Relaxed structures from a DFT study of interstitial O in HfO2 (P21/c)

They can include metastable forms and reference structures, such as a clean host or a free molecule. Learned potentials proposed many of the starting structures, and made any amorphous part.

A periodic cell (Hf48O97, charge +1, net moment 1 μB), relaxed in HSE06:
145
Lattice="-4.2463 10.3485 -5.2284 4.2463 10.3485 5.2284 11.134 -5.1742 -5.2284" pbc="T T T"
Hf 7.783 7.571 -8.924
O 6.233 6.407 -7.966
O 6.643 3.857 -7.716
O 6.684 9.081 -7.726
O 8.527 1.691 -7.098
O 3.406 6.875 -7.05
O 8.536 6.888 -7.05
Hf -0.017 7.987 -6.757
Hf 5.122 7.958 -6.751
Hf 5.075 2.802 -6.731
Hf 7.343 0.201 -6.308
Hf 2.204 5.402 -6.311
Hf 7.362 5.357 -6.331
Hf 2.261 10.56 -6.344
Hf 7.331 10.558 -6.31
O 9.053 -0.889 -6.009
O 3.906 4.294 -6.015
O 9.037 9.448 -6.017
O -1.209 9.457 -5.977
O 3.945 9.459 -6.024
O 9.014 4.16 -5.935
O 5.784 6.482 -5.359
O 10.89 6.483 -5.362
O 0.68 11.69 -5.37
O 10.917 -3.856 -5.342
O 5.778 1.33 -5.347
O 10.903 1.313 -5.325
O 0.632 6.524 -5.332
O 5.766 11.676 -5.339
O 10.852 11.651 -5.343
O 6.23 3.846 -5.109
O 1.147 9.036 -5.121
O 6.243 9.003 -5.111
O -2.062 11.39 -4.569
O 8.101 6.045 -4.459
O 8.105 0.899 -4.449
O 2.956 6.074 -4.435
O 2.969 11.239 -4.443
O 8.069 11.21 -4.428
Hf -0.326 10.273 -4.223
Hf 9.792 -0.228 -4.125
Hf 4.671 4.968 -4.145
Hf 9.81 4.951 -4.122
Hf 4.678 10.131 -4.135
Hf 9.757 10.08 -4.145
Hf 9.788 15.301 -4.138
Hf 6.909 2.383 -3.708
Hf 12.043 2.364 -3.678
Hf 6.897 7.521 -3.712
Hf 12.026 7.545 -3.701
Hf 1.769 7.554 -3.7
Hf 11.843 12.62 -3.717
Hf 6.892 12.717 -3.701
Hf 1.825 12.76 -3.699
O -1.766 8.676 -3.454
O 8.612 -1.708 -3.4
O 3.48 3.486 -3.409
O 8.609 3.487 -3.374
O 8.601 8.612 -3.403
O 3.464 8.661 -3.397
O -1.644 13.848 -3.389
O 3.502 13.846 -3.382
O 8.606 13.803 -3.414
O -2.035 9.902 -2.935
O 10.461 1.249 -2.724
O 5.345 1.264 -2.741
O 5.32 6.434 -2.735
O 10.462 6.426 -2.727
O 0.17 6.453 -2.72
O 5.318 11.606 -2.725
O 10.396 11.553 -2.72
O 0.26 11.66 -2.75
O 5.327 16.791 -2.722
O 5.807 -1.253 -2.503
O 0.675 3.927 -2.499
O 5.804 3.922 -2.502
O 10.94 3.914 -2.492
O 0.58 9.098 -2.516
O 5.799 9.084 -2.503
O 10.926 9.074 -2.496
O 0.69 14.29 -2.501
O 5.812 14.274 -2.493
O 2.547 1.679 -1.871
O 7.667 1.7 -1.834
O 12.779 1.7 -1.81
O 2.502 6.883 -1.822
O 7.653 6.857 -1.833
O 12.784 6.875 -1.825
O 2.54 12.06 -1.813
O 7.629 12.05 -1.822
O 2.526 17.229 -1.83
Hf 4.239 2.813 -1.553
Hf -0.894 2.802 -1.526
Hf 9.366 2.808 -1.516
Hf 4.23 7.977 -1.528
Hf 9.356 7.967 -1.52
Hf -0.885 13.158 -1.531
Hf 4.244 13.16 -1.512
Hf -0.858 7.894 -1.435
Hf 1.334 0.229 -1.116
Hf 1.355 5.37 -1.083
Hf 6.465 5.388 -1.083
Hf 11.593 5.391 -1.085
Hf 1.337 10.571 -1.098
Hf 6.455 10.556 -1.091
Hf 1.337 15.748 -1.092
O 3.047 4.281 -0.79
O 8.165 4.279 -0.77
O 13.305 4.297 -0.794
O 3.031 9.46 -0.793
O 8.169 9.456 -0.794
O 3.034 14.65 -0.776
O 4.89 6.506 -0.117
O 10.02 6.506 -0.111
O 4.891 11.682 -0.112
O 0.236 3.846 0.12
O 5.366 3.847 0.114
O 10.494 3.848 0.118
O 0.246 8.998 0.122
O 5.354 9.021 0.112
O 10.494 9.021 0.117
O 0.232 14.184 0.113
O 5.35 14.208 0.121
O 0.237 19.346 0.13
O 2.087 6.057 0.791
O 7.216 6.072 0.789
O 12.337 6.059 0.795
O 2.076 11.233 0.784
O 7.217 11.244 0.773
O 2.077 16.474 0.785
Hf 3.805 4.966 1.092
Hf 8.932 4.974 1.089
Hf 3.788 10.139 1.081
Hf 8.92 10.142 1.081
Hf 3.776 15.319 1.091
Hf 11.147 7.549 1.531
Hf 6.024 7.553 1.524
Hf 6.022 12.723 1.512
O 2.605 8.649 1.829
O 7.722 8.669 1.835
O 2.591 13.838 1.831
O 4.45 6.446 2.503
O 4.449 11.616 2.493
O 4.923 9.101 2.727
Hf 3.35 7.984 3.695

A periodic cell (Hf48O97), relaxed in HSE06:
145
Lattice="-4.2463 10.3485 -5.2284 4.2463 10.3485 5.2284 11.134 -5.1742 -5.2284" pbc="T T T"
Hf 7.785 7.545 -8.936
O 6.217 6.43 -7.96
O 6.635 3.91 -7.71
O 6.685 9.091 -7.725
O 8.547 1.731 -7.091
O 8.55 6.827 -7.075
O 3.4 6.885 -7.049
Hf -0.019 7.989 -6.753
Hf 5.12 7.971 -6.759
Hf 5.095 2.807 -6.748
Hf 7.35 0.227 -6.33
Hf 2.203 5.4 -6.309
Hf 7.342 5.373 -6.296
Hf 2.232 10.557 -6.33
Hf 7.34 10.56 -6.314
O -1.164 9.553 -6.095
O 9.062 -0.865 -6.039
O 3.915 4.3 -6.023
O 9.041 9.447 -6.016
O 3.94 9.47 -6.032
O 9.005 4.223 -5.901
O 5.775 1.331 -5.355
O 0.656 11.685 -5.351
O 10.891 -3.845 -5.341
O 10.89 1.346 -5.34
O 0.621 6.512 -5.328
O 5.774 6.5 -5.346
O 10.891 6.487 -5.349
O 5.771 11.675 -5.34
O 10.885 11.689 -5.342
O 6.227 3.846 -5.098
O 1.15 9.033 -5.138
O 6.244 9.012 -5.11
O 8.099 0.904 -4.454
O -2.113 11.335 -4.529
O 2.952 6.068 -4.436
O 8.094 6.074 -4.43
O 2.962 11.229 -4.438
O 8.088 11.223 -4.433
Hf -0.412 10.199 -4.217
Hf 9.8 -0.211 -4.142
Hf 4.666 4.97 -4.139
Hf 9.797 4.952 -4.12
Hf 4.67 10.128 -4.14
Hf 9.798 10.121 -4.144
Hf 9.798 15.304 -4.131
O -1.292 8.135 -3.886
Hf 6.904 2.379 -3.699
Hf 12.03 2.369 -3.697
Hf 1.752 7.548 -3.695
Hf 6.901 7.548 -3.694
Hf 12.024 7.537 -3.703
Hf 1.791 12.731 -3.7
Hf 6.898 12.714 -3.703
Hf 12.006 12.696 -3.724
O 8.614 -1.702 -3.417
O 3.486 3.479 -3.417
O 8.597 3.488 -3.36
O 3.475 8.643 -3.409
O 8.612 8.646 -3.397
O -1.652 13.838 -3.39
O 3.498 13.812 -3.407
O 8.602 13.81 -3.415
O -1.924 9.171 -3.088
O 5.337 1.262 -2.738
O 10.456 1.257 -2.728
O 0.232 6.377 -2.696
O 5.328 6.435 -2.728
O 10.456 6.435 -2.717
O 0.22 11.611 -2.745
O 5.324 11.602 -2.729
O 10.465 11.602 -2.74
O 5.323 16.788 -2.716
O 5.809 -1.253 -2.514
O 0.676 3.893 -2.496
O 5.8 3.925 -2.492
O 10.937 3.916 -2.493
O 0.645 9.09 -2.51
O 5.8 9.091 -2.498
O 10.937 9.093 -2.504
O 0.678 14.259 -2.5
O 5.807 14.271 -2.497
O 2.523 1.724 -1.858
O 7.655 1.703 -1.823
O 12.778 1.701 -1.819
O 2.519 6.883 -1.816
O 7.648 6.881 -1.808
O 12.769 6.879 -1.813
O 7.639 12.05 -1.823
O 2.522 12.06 -1.813
O 2.499 17.258 -1.778
Hf -0.898 2.796 -1.525
Hf 4.231 2.81 -1.54
Hf 9.36 2.806 -1.514
Hf -0.882 7.98 -1.511
Hf 4.228 7.973 -1.529
Hf 9.366 7.978 -1.523
Hf -0.897 13.14 -1.532
Hf 4.241 13.149 -1.526
Hf 1.334 0.243 -1.112
Hf 1.333 5.38 -1.087
Hf 6.461 5.39 -1.077
Hf 11.59 5.388 -1.077
Hf 1.333 10.563 -1.092
Hf 6.458 10.558 -1.087
Hf 1.333 15.719 -1.086
O 3.05 4.293 -0.795
O 8.17 4.293 -0.775
O 13.309 4.293 -0.79
O 3.044 9.468 -0.799
O 8.175 9.468 -0.796
O 3.059 14.652 -0.813
O 4.89 6.506 -0.112
O 10.016 6.507 -0.104
O 4.889 11.677 -0.115
O 0.233 3.849 0.118
O 5.363 3.843 0.119
O 10.491 3.844 0.119
O 0.24 9.016 0.112
O 5.362 9.015 0.116
O 10.502 9.025 0.104
O 0.219 14.167 0.103
O 5.359 14.197 0.114
O 0.264 19.374 0.123
O 7.198 6.045 0.818
O 2.076 6.055 0.793
O 12.333 6.052 0.802
O 2.07 11.216 0.795
O 7.21 11.228 0.788
O 1.979 16.252 0.836
Hf 3.792 4.96 1.09
Hf 8.923 4.964 1.097
Hf 3.79 10.13 1.083
Hf 8.922 10.135 1.08
Hf 3.777 15.292 1.097
Hf 6.017 7.549 1.534
Hf 11.146 7.551 1.529
Hf 6.019 12.724 1.517
O 2.606 8.64 1.82
O 7.742 8.627 1.807
O 2.623 13.769 1.807
O 4.447 6.426 2.501
O 4.447 11.598 2.496
O 4.922 9.091 2.725
Hf 3.355 7.979 3.699

A periodic cell (Hf48O97, charge -2), relaxed in HSE06:
145
Lattice="-4.2463 10.3485 -5.2284 4.2463 10.3485 5.2284 11.134 -5.1742 -5.2284" pbc="T T T"
Hf 7.751 7.584 -8.924
O 6.216 6.416 -8
O 6.726 3.864 -7.755
O 6.665 9.13 -7.738
O 8.518 1.658 -7.14
O 3.415 6.875 -7.047
O 8.401 7.087 -6.982
Hf 5.132 2.82 -6.746
Hf 5.159 7.929 -6.744
Hf -0.038 8.021 -6.698
Hf 7.681 5.231 -6.402
Hf 7.334 0.222 -6.337
Hf 2.205 5.405 -6.298
Hf 2.21 10.557 -6.291
Hf 7.345 10.568 -6.317
O 9.046 -0.877 -6.028
O 3.895 4.285 -6.034
O 3.941 9.434 -6.008
O -1.202 9.544 -6.033
O 9.084 9.526 -6.047
O 8.752 3.677 -5.46
O 10.869 -3.835 -5.369
O 5.778 1.32 -5.37
O 10.892 11.68 -5.374
O 10.898 1.361 -5.336
O 0.614 6.502 -5.326
O 5.788 6.495 -5.336
O 10.881 6.499 -5.329
O 0.656 11.693 -5.341
O 5.787 11.658 -5.307
O 6.18 3.837 -5.113
O 1.106 9.027 -5.097
O 6.278 9.008 -5.119
O 8.176 6.042 -4.514
O 8.096 0.911 -4.448
O 2.951 6.069 -4.442
O 2.992 11.233 -4.429
O 8.097 11.231 -4.429
O -2.222 11.266 -4.446
Hf 4.684 4.981 -4.171
Hf 9.79 -0.191 -4.143
Hf 9.797 4.872 -4.058
Hf 4.686 10.102 -4.142
Hf 9.8 10.121 -4.147
Hf 9.819 15.309 -4.137
Hf -0.593 10.113 -4.007
Hf 6.925 7.489 -3.758
Hf 12.037 12.665 -3.778
Hf 6.967 2.435 -3.713
Hf 12.011 2.368 -3.717
Hf 12.014 7.525 -3.707
Hf 1.732 7.56 -3.69
O -1.478 8.275 -3.734
Hf 1.779 12.708 -3.708
Hf 6.915 12.713 -3.674
O 8.617 -1.705 -3.412
O 3.487 3.478 -3.415
O 3.491 8.631 -3.408
O 8.626 8.622 -3.424
O -1.633 13.813 -3.425
O 3.484 13.822 -3.369
O 8.621 13.826 -3.4
O 8.501 3.641 -3.088
O 5.364 1.286 -2.754
O 10.437 1.282 -2.721
O 0.214 6.393 -2.712
O 5.351 6.435 -2.738
O 10.463 6.409 -2.697
O 5.341 11.594 -2.717
O 10.434 11.579 -2.749
O 0.253 11.653 -2.728
O 5.327 16.799 -2.694
O 5.8 -1.246 -2.484
O 0.671 3.905 -2.491
O 5.795 3.934 -2.484
O 10.933 3.89 -2.461
O 0.739 9.059 -2.489
O 5.826 9.078 -2.51
O 10.933 9.071 -2.496
O 0.673 14.272 -2.508
O 5.806 14.265 -2.479
O -1.65 10.017 -2.117
O 7.687 6.82 -1.861
O 2.52 1.724 -1.829
O 7.669 1.669 -1.81
O 12.766 1.714 -1.831
O 2.538 6.869 -1.82
O 12.768 6.872 -1.815
O 2.535 12.037 -1.809
O 7.661 12.047 -1.811
O 2.493 17.259 -1.776
Hf -1.017 8.077 -1.583
Hf -0.904 2.804 -1.531
Hf 4.243 2.808 -1.529
Hf 4.236 7.972 -1.543
Hf 9.362 7.962 -1.526
Hf -0.911 13.137 -1.527
Hf 4.231 13.138 -1.516
Hf 9.344 2.803 -1.435
Hf 1.327 0.237 -1.103
Hf 1.312 5.413 -1.092
Hf 6.469 5.382 -1.074
Hf 11.59 5.391 -1.063
Hf 1.299 10.554 -1.096
Hf 6.469 10.552 -1.088
Hf 1.333 15.709 -1.108
O 3.044 4.298 -0.797
O 13.296 4.288 -0.794
O 8.172 9.442 -0.788
O 3.048 9.465 -0.798
O 3.062 14.646 -0.815
O 8.134 4.255 -0.652
O 4.907 6.505 -0.125
O 10.011 6.503 -0.093
O 4.902 11.668 -0.112
O 0.223 3.863 0.115
O 5.366 3.853 0.123
O 5.371 9.016 0.11
O 10.494 9.016 0.124
O 0.211 9.062 0.126
O 0.222 14.165 0.104
O 5.353 14.19 0.128
O 0.24 19.37 0.092
O 10.492 3.845 0.154
O 2.08 6.062 0.796
O 7.216 6.086 0.819
O 12.332 6.052 0.803
O 2.074 11.221 0.793
O 7.219 11.229 0.792
O 1.984 16.228 0.805
Hf 3.79 4.956 1.077
Hf 8.918 4.965 1.142
Hf 3.787 10.135 1.071
Hf 8.941 10.149 1.095
Hf 3.78 15.303 1.1
Hf 6.027 7.563 1.538
Hf 11.154 7.554 1.549
Hf 6.033 12.73 1.527
O 2.595 8.646 1.809
O 7.732 8.665 1.847
O 2.614 13.771 1.805
O 4.448 6.44 2.48
O 4.451 11.605 2.487
O 4.913 9.101 2.716
Hf 3.347 7.981 3.682

A periodic cell (Hf48O97, charge +1, net moment 1 μB), relaxed in DD-r2SCAN (22% exact exchange):
145
Lattice="-4.2408 10.328 -5.2028 4.2408 10.328 5.2028 11.0645 -5.164 -5.2028" pbc="T T T"
Hf 7.719 7.557 -8.885
O 6.175 6.392 -7.924
O 6.591 3.852 -7.682
O 6.636 9.065 -7.694
O 8.455 1.701 -7.051
O 3.355 6.883 -6.999
O 8.467 6.882 -7.005
Hf 5.032 2.792 -6.698
Hf 5.08 7.939 -6.721
Hf -0.034 7.967 -6.728
Hf 7.287 0.197 -6.279
Hf 7.305 5.342 -6.3
Hf 2.174 5.387 -6.283
Hf 2.23 10.536 -6.316
Hf 7.276 10.534 -6.281
O 9.006 -0.868 -5.998
O 3.885 4.307 -6.007
O 8.989 9.447 -6.005
O -1.209 9.45 -5.966
O 3.924 9.461 -6.016
O 8.96 4.162 -5.912
O 10.84 -3.847 -5.313
O 5.729 1.329 -5.318
O 10.828 1.311 -5.295
O 0.608 6.513 -5.305
O 5.735 6.471 -5.33
O 10.814 6.471 -5.333
O 10.777 11.631 -5.313
O 0.657 11.67 -5.343
O 5.716 11.654 -5.31
O 6.191 3.836 -5.089
O 1.131 9.017 -5.102
O 6.204 8.982 -5.093
O -2.075 11.353 -4.54
O 8.04 0.878 -4.411
O 2.914 6.041 -4.396
O 8.036 6.015 -4.421
O 2.927 11.194 -4.405
O 8.002 11.166 -4.389
Hf -0.337 10.253 -4.204
Hf 9.735 -0.225 -4.106
Hf 9.752 4.944 -4.101
Hf 4.638 4.961 -4.126
Hf 4.645 10.114 -4.117
Hf 9.699 10.064 -4.126
Hf 9.729 15.274 -4.119
Hf 6.863 2.382 -3.691
Hf 11.972 2.362 -3.663
Hf 1.748 7.542 -3.684
Hf 6.851 7.51 -3.695
Hf 11.956 7.533 -3.685
Hf 11.773 12.601 -3.699
Hf 1.803 12.736 -3.685
Hf 6.845 12.695 -3.685
O 8.576 -1.727 -3.404
O 3.468 3.458 -3.415
O 8.572 3.461 -3.373
O 3.452 8.622 -3.401
O 8.565 8.574 -3.406
O -1.766 8.661 -3.439
O -1.634 13.803 -3.389
O 3.49 13.796 -3.388
O 8.57 13.753 -3.419
O -2.039 9.883 -2.909
O 10.396 1.245 -2.707
O 5.305 1.259 -2.726
O 0.155 6.438 -2.706
O 5.28 6.419 -2.718
O 10.398 6.412 -2.71
O 10.332 11.53 -2.703
O 0.244 11.634 -2.735
O 5.277 11.58 -2.709
O 5.288 16.755 -2.707
O 5.778 -1.249 -2.498
O 0.671 3.92 -2.494
O 5.775 3.916 -2.496
O 10.887 3.908 -2.486
O 0.573 9.081 -2.511
O 5.77 9.067 -2.498
O 10.872 9.059 -2.491
O 5.783 14.247 -2.488
O 0.687 14.262 -2.496
O 2.518 1.692 -1.852
O 7.609 1.719 -1.807
O 12.698 1.715 -1.786
O 2.469 6.891 -1.797
O 7.596 6.865 -1.807
O 12.703 6.881 -1.801
O 7.57 12.048 -1.796
O 2.507 12.056 -1.789
O 2.495 17.211 -1.81
Hf -0.892 2.793 -1.52
Hf 4.215 2.803 -1.548
Hf 9.318 2.799 -1.51
Hf 9.308 7.948 -1.515
Hf 4.207 7.957 -1.522
Hf -0.883 13.128 -1.526
Hf 4.22 13.13 -1.507
Hf -0.858 7.877 -1.43
Hf 1.322 0.225 -1.113
Hf 1.343 5.356 -1.081
Hf 6.428 5.374 -1.08
Hf 11.532 5.377 -1.082
Hf 1.325 10.546 -1.095
Hf 6.419 10.532 -1.089
Hf 1.325 15.715 -1.09
O 3.043 4.291 -0.807
O 8.138 4.292 -0.787
O 13.253 4.309 -0.81
O 3.028 9.461 -0.81
O 8.142 9.459 -0.812
O 3.03 14.639 -0.792
O 4.858 6.495 -0.114
O 9.965 6.495 -0.108
O 4.86 11.661 -0.109
O 0.242 3.836 0.112
O 5.346 3.837 0.106
O 10.45 3.838 0.11
O 0.253 8.979 0.114
O 5.335 9.001 0.103
O 10.449 9.001 0.11
O 0.239 14.156 0.106
O 5.331 14.178 0.112
O 0.245 19.309 0.124
O 2.066 6.026 0.802
O 7.168 6.038 0.801
O 12.265 6.025 0.808
O 2.054 11.191 0.795
O 7.169 11.201 0.783
O 2.063 16.434 0.791
Hf 3.791 4.958 1.085
Hf 8.893 4.967 1.082
Hf 3.775 10.122 1.074
Hf 8.882 10.125 1.073
Hf 3.764 15.292 1.083
Hf 5.997 7.54 1.513
Hf 11.095 7.537 1.521
Hf 5.995 12.7 1.501
O 2.612 8.612 1.801
O 7.704 8.631 1.804
O 2.596 13.795 1.803
O 4.429 6.429 2.494
O 4.427 11.591 2.483
O 4.913 9.084 2.706
Hf 3.346 7.965 3.675

A periodic cell (Hf48O97), relaxed in DD-r2SCAN (22% exact exchange):
145
Lattice="-4.2408 10.328 -5.2028 4.2408 10.328 5.2028 11.0645 -5.164 -5.2028" pbc="T T T"
Hf 7.719 7.532 -8.894
O 6.157 6.415 -7.916
O 6.59 3.904 -7.678
O 6.638 9.073 -7.693
O 8.485 1.735 -7.048
O 8.476 6.831 -7.026
O 3.348 6.893 -6.996
Hf 5.053 2.798 -6.716
Hf -0.039 7.972 -6.72
Hf 5.076 7.953 -6.726
Hf 7.297 0.224 -6.301
Hf 2.172 5.386 -6.279
Hf 7.284 5.36 -6.267
Hf 2.2 10.534 -6.301
Hf 7.284 10.536 -6.282
O -1.146 9.577 -6.112
O 9.015 -0.847 -6.025
O 3.894 4.314 -6.013
O 8.994 9.447 -6.005
O 3.919 9.474 -6.021
O 8.958 4.235 -5.892
O 10.816 -3.834 -5.312
O 5.727 1.33 -5.323
O 10.817 1.342 -5.301
O 0.596 6.502 -5.297
O 5.724 6.491 -5.315
O 10.815 6.475 -5.32
O 0.633 11.668 -5.322
O 5.721 11.655 -5.307
O 10.809 11.669 -5.312
O 6.189 3.836 -5.079
O 1.137 9.014 -5.119
O 6.205 8.993 -5.09
O -2.132 11.283 -4.49
O 8.036 0.885 -4.418
O 2.909 6.035 -4.394
O 8.026 6.042 -4.39
O 2.919 11.186 -4.398
O 8.022 11.18 -4.392
Hf -0.424 10.178 -4.201
Hf 9.743 -0.209 -4.12
Hf 9.738 4.947 -4.097
Hf 4.633 4.964 -4.12
Hf 4.635 10.112 -4.119
Hf 9.742 10.106 -4.124
Hf 9.742 15.276 -4.112
O -1.291 8.125 -3.949
Hf 6.857 2.379 -3.682
Hf 11.961 2.366 -3.675
Hf 1.728 7.537 -3.679
Hf 6.855 7.538 -3.676
Hf 11.953 7.526 -3.687
Hf 1.768 12.709 -3.685
Hf 6.851 12.694 -3.684
Hf 11.942 12.676 -3.705
O 8.576 -1.718 -3.417
O 3.476 3.449 -3.424
O 8.562 3.46 -3.363
O 3.46 8.606 -3.412
O 8.575 8.609 -3.398
O -1.638 13.787 -3.395
O 3.487 13.762 -3.411
O 8.566 13.762 -3.417
O -1.911 9.11 -3.076
O 5.295 1.258 -2.72
O 10.39 1.251 -2.706
O 0.208 6.371 -2.677
O 5.287 6.422 -2.71
O 10.391 6.421 -2.699
O 0.204 11.582 -2.73
O 5.283 11.577 -2.709
O 10.401 11.58 -2.721
O 5.282 16.753 -2.697
O 5.781 -1.247 -2.508
O 0.67 3.894 -2.491
O 5.772 3.921 -2.487
O 10.883 3.911 -2.484
O 0.633 9.07 -2.504
O 5.769 9.076 -2.492
O 10.884 9.078 -2.498
O 0.674 14.233 -2.494
O 5.778 14.245 -2.49
O 7.597 1.722 -1.795
O 12.697 1.718 -1.79
O 2.483 1.756 -1.827
O 2.483 6.893 -1.789
O 7.59 6.89 -1.779
O 12.688 6.886 -1.788
O 7.58 12.049 -1.793
O 2.487 12.058 -1.785
O 2.464 17.249 -1.749
Hf -0.895 2.787 -1.519
Hf 4.207 2.803 -1.533
Hf 9.311 2.797 -1.506
Hf -0.874 7.961 -1.487
Hf 4.203 7.954 -1.522
Hf 9.317 7.961 -1.515
Hf -0.895 13.111 -1.526
Hf 4.216 13.121 -1.518
Hf 1.325 0.24 -1.113
Hf 1.322 5.367 -1.082
Hf 6.425 5.377 -1.073
Hf 11.53 5.375 -1.072
Hf 1.321 10.54 -1.09
Hf 6.421 10.535 -1.082
Hf 1.321 15.686 -1.081
O 3.05 4.31 -0.813
O 8.144 4.308 -0.791
O 13.257 4.305 -0.805
O 3.04 9.471 -0.815
O 8.148 9.474 -0.812
O 3.056 14.648 -0.829
O 4.859 6.497 -0.107
O 9.96 6.497 -0.098
O 4.857 11.658 -0.11
O 0.24 3.839 0.111
O 5.344 3.835 0.112
O 10.447 3.835 0.114
O 0.246 8.995 0.109
O 5.341 8.996 0.109
O 10.458 9.006 0.098
O 0.225 14.137 0.095
O 5.337 14.169 0.108
O 0.273 19.336 0.115
O 2.056 6.023 0.808
O 7.148 6.009 0.835
O 12.262 6.021 0.816
O 2.046 11.172 0.807
O 7.159 11.183 0.807
O 1.955 16.199 0.849
Hf 3.779 4.954 1.084
Hf 8.883 4.958 1.092
Hf 3.775 10.115 1.077
Hf 8.882 10.118 1.075
Hf 3.76 15.27 1.092
Hf 5.991 7.538 1.525
Hf 11.094 7.54 1.52
Hf 5.992 12.706 1.508
O 2.614 8.602 1.793
O 7.728 8.582 1.773
O 2.631 13.721 1.777
O 4.426 6.412 2.494
O 4.426 11.574 2.487
O 4.913 9.076 2.704
Hf 3.354 7.961 3.681

A periodic cell (Hf48O97, charge -2), relaxed in DD-r2SCAN (22% exact exchange):
145
Lattice="-4.2408 10.328 -5.2028 4.2408 10.328 5.2028 11.0645 -5.164 -5.2028" pbc="T T T"
Hf 7.682 7.57 -8.885
O 6.155 6.399 -7.957
O 6.673 3.856 -7.727
O 6.613 9.115 -7.709
O 8.449 1.663 -7.108
O 3.363 6.881 -7.001
O 8.328 7.077 -6.94
Hf 5.085 2.813 -6.719
Hf 5.113 7.913 -6.716
Hf -0.061 8.004 -6.668
Hf 7.611 5.217 -6.369
Hf 7.276 0.222 -6.313
Hf 2.17 5.394 -6.272
Hf 2.177 10.538 -6.267
Hf 7.286 10.546 -6.291
O 8.994 -0.857 -6.019
O 3.866 4.295 -6.025
O 3.912 9.434 -5.998
O -1.204 9.545 -6.025
O 9.031 9.523 -6.039
O 8.681 3.656 -5.429
O 10.791 -3.824 -5.341
O 5.728 1.324 -5.346
O 10.821 1.361 -5.311
O 0.588 6.493 -5.299
O 5.739 6.485 -5.313
O 10.801 6.485 -5.303
O 5.735 11.638 -5.28
O 0.624 11.67 -5.313
O 10.813 11.66 -5.348
O 6.136 3.838 -5.101
O 1.089 9.01 -5.081
O 6.234 8.99 -5.103
O 8.112 6.02 -4.486
O 8.034 0.901 -4.42
O 2.909 6.043 -4.409
O -2.239 11.229 -4.418
O 2.949 11.197 -4.396
O 8.029 11.192 -4.397
Hf 4.646 4.976 -4.154
Hf 9.73 -0.185 -4.128
Hf 4.649 10.087 -4.125
Hf 9.74 10.106 -4.132
Hf 9.757 15.283 -4.121
Hf 9.738 4.868 -4.044
Hf -0.599 10.1 -3.995
Hf 11.967 12.646 -3.767
Hf 6.93 2.446 -3.706
Hf 11.937 2.367 -3.703
Hf 6.877 7.481 -3.744
Hf 11.94 7.515 -3.694
Hf 1.708 7.55 -3.677
O -1.476 8.26 -3.735
Hf 1.755 12.689 -3.693
Hf 6.865 12.691 -3.661
O 8.574 -1.715 -3.416
O 3.468 3.456 -3.418
O 3.473 8.598 -3.41
O 8.584 8.591 -3.426
O -1.627 13.767 -3.428
O 3.467 13.778 -3.369
O 8.577 13.781 -3.406
O 8.453 3.641 -3.071
O 5.325 1.287 -2.742
O 10.367 1.281 -2.707
O 0.194 6.385 -2.697
O 5.309 6.424 -2.725
O 10.395 6.396 -2.683
O 0.237 11.631 -2.715
O 5.297 11.57 -2.702
O 10.366 11.557 -2.737
O 5.283 16.768 -2.679
O 5.768 -1.239 -2.481
O 0.662 3.903 -2.488
O 5.762 3.931 -2.483
O 10.879 3.885 -2.459
O 0.73 9.047 -2.486
O 5.795 9.062 -2.507
O 10.876 9.057 -2.494
O 0.664 14.246 -2.506
O 5.774 14.241 -2.475
O -1.65 9.994 -2.102
O 2.486 1.741 -1.81
O 7.614 1.684 -1.792
O 12.683 1.73 -1.81
O 7.631 6.823 -1.841
O 2.505 6.874 -1.798
O 12.684 6.88 -1.794
O 2.5 12.036 -1.784
O 7.602 12.041 -1.792
O 2.458 17.246 -1.754
Hf -1.017 8.057 -1.577
Hf -0.905 2.797 -1.528
Hf 4.218 2.8 -1.528
Hf 9.312 7.946 -1.522
Hf 4.21 7.954 -1.539
Hf -0.916 13.106 -1.524
Hf 4.204 13.112 -1.51
Hf 9.294 2.799 -1.428
Hf 1.313 0.236 -1.103
Hf 1.298 5.4 -1.091
Hf 6.431 5.368 -1.072
Hf 11.526 5.38 -1.062
Hf 1.286 10.532 -1.096
Hf 6.43 10.53 -1.087
Hf 1.318 15.676 -1.108
O 3.036 4.307 -0.813
O 13.238 4.3 -0.812
O 8.14 9.443 -0.803
O 3.04 9.466 -0.815
O 3.055 14.642 -0.833
O 8.1 4.263 -0.657
O 4.873 6.494 -0.124
O 9.952 6.495 -0.09
O 4.869 11.648 -0.11
O 5.343 3.843 0.112
O 10.446 3.839 0.146
O 0.226 3.854 0.105
O 0.209 9.041 0.113
O 5.348 8.997 0.1
O 10.448 9.001 0.114
O 0.224 14.135 0.092
O 5.329 14.163 0.118
O 0.241 19.332 0.081
O 2.054 6.03 0.806
O 12.26 6.025 0.811
O 7.165 6.058 0.83
O 2.048 11.179 0.803
O 7.172 11.192 0.799
O 1.962 16.184 0.809
Hf 3.772 4.949 1.068
Hf 8.875 4.96 1.136
Hf 3.77 10.12 1.063
Hf 8.901 10.137 1.087
Hf 3.761 15.281 1.091
Hf 11.098 7.545 1.537
Hf 5.997 7.554 1.526
Hf 6.002 12.71 1.514
O 2.598 8.61 1.777
O 7.71 8.633 1.818
O 2.616 13.728 1.774
O 4.424 6.426 2.468
O 4.426 11.583 2.476
O 4.899 9.087 2.693
Hf 3.34 7.964 3.66
